Relaxed surfaces of Sc6Nb2C7 (Fm-3m)

Miller indices refer to the conventional cell with roughly a = 9.2 Å. A slab's termination, or an adsorbate's site, needn't be the most stable one. Unless it was free, the lattice is the bulk crystal's, which may come from another functional.

A (100) slab (21 C, 6 Nb and 18 Sc atoms, net moment 0.1 μB), relaxed in r2SCAN with the first 15 atoms held:
45
Lattice="6.4939 0 0 0 6.4939 0 0 0 26.4747" pbc="T T F"
Sc 3.247 3.247 12.042
Nb 3.247 0 12.137
C 1.623 1.623 12.137
C 4.87 1.623 12.137
Nb 0 3.247 12.137
C 1.623 4.87 12.137
C 4.87 4.87 12.137
Sc 0 0 12.232
C 0 0 14.433
C 3.247 0 14.433
Sc 1.556 1.556 14.433
Sc 4.938 1.556 14.433
C 0 3.247 14.433
Sc 1.556 4.938 14.433
Sc 4.938 4.938 14.433
Sc 0 0 7.172
C 1.599 1.599 7.523
C 4.895 1.599 7.523
Sc 3.247 3.247 7.488
C 1.599 4.895 7.523
C 4.895 4.895 7.523
Nb 3.247 0 7.736
Nb 0 3.247 7.736
C 3.247 0 9.774
Sc 1.704 1.704 9.837
Sc 4.79 1.704 9.837
C 0 3.247 9.774
C 3.247 3.247 9.815
Sc 1.704 4.79 9.837
Sc 4.79 4.79 9.837
Sc 0 0 16.636
C 1.624 1.624 16.748
C 4.87 1.624 16.748
C 1.624 4.87 16.748
C 4.87 4.87 16.748
Nb 3.247 0 16.768
Nb 0 3.247 16.768
Sc 3.247 3.247 16.823
C 3.247 0 18.912
C 0 3.247 18.912
Sc 1.71 1.71 19.016
Sc 4.784 1.71 19.016
Sc 1.71 4.784 19.016
Sc 4.784 4.784 19.016
C 3.247 3.247 19.088

A (311) slab (28 C, 8 Nb and 24 Sc atoms, net moment 3 μB), relaxed in r2SCAN with the first 23 atoms held:
60
Lattice="6.4939 0 0 -3.247 10.7689 0 0 0 25.3697" pbc="T T F"
Sc 3.247 7.872 10.825
Sc 1.556 2.508 10.94
Sc 4.938 2.508 10.94
Nb 0 7.832 10.911
C 0 3.916 11.604
C 3.247 3.916 11.604
C -1.623 9.3 11.604
C 1.623 9.3 11.604
Nb 0 0 12.296
Sc -1.556 5.324 12.267
Sc 1.556 5.324 12.267
Sc 0 10.728 12.382
C 1.623 1.468 12.988
C 4.87 1.468 12.988
C 0 6.853 12.988
Sc 0 2.977 13.594
Nb 3.247 2.937 13.68
Sc -1.556 8.382 13.709
Sc 1.556 8.382 13.709
C 1.623 4.405 14.373
C 4.87 4.405 14.373
C 0 9.79 14.373
C 3.247 9.79 14.373
Sc 3.247 3.796 7.169
C 3.247 5.788 7.617
Sc -1.726 7.371 8.18
Sc 1.726 7.371 8.18
Nb 0 1.749 8.423
C 2.492 1.957 8.564
C 4.002 1.957 8.564
C 1.717 3.181 8.746
C 4.777 3.181 8.746
C 3.247 8.868 8.711
C 0 8.683 8.847
Sc -1.627 10.142 9.455
Sc 1.627 10.142 9.455
Sc 0 4.739 9.555
Nb 3.247 5.079 9.699
C 0 0.949 10.172
C -1.635 6.34 10.194
C 1.635 6.34 10.194
Sc 1.667 0.474 15.007
Sc 4.827 0.474 15.007
Nb 0 5.833 14.988
Sc 3.247 5.835 15.139
C -1.677 7.391 15.818
C 1.677 7.391 15.818
C 3.247 1.922 15.894
Nb 3.247 8.853 16.207
Sc 0 8.827 16.336
Sc 1.651 3.511 16.493
Sc 4.843 3.511 16.493
C 0 5.008 17.106
C -1.595 10.301 17.18
C 1.595 10.301 17.18
C 3.247 4.947 17.251
Nb 3.247 0.78 17.577
Sc -1.638 6.244 17.707
Sc 1.638 6.244 17.707
Sc 0 0.667 17.978
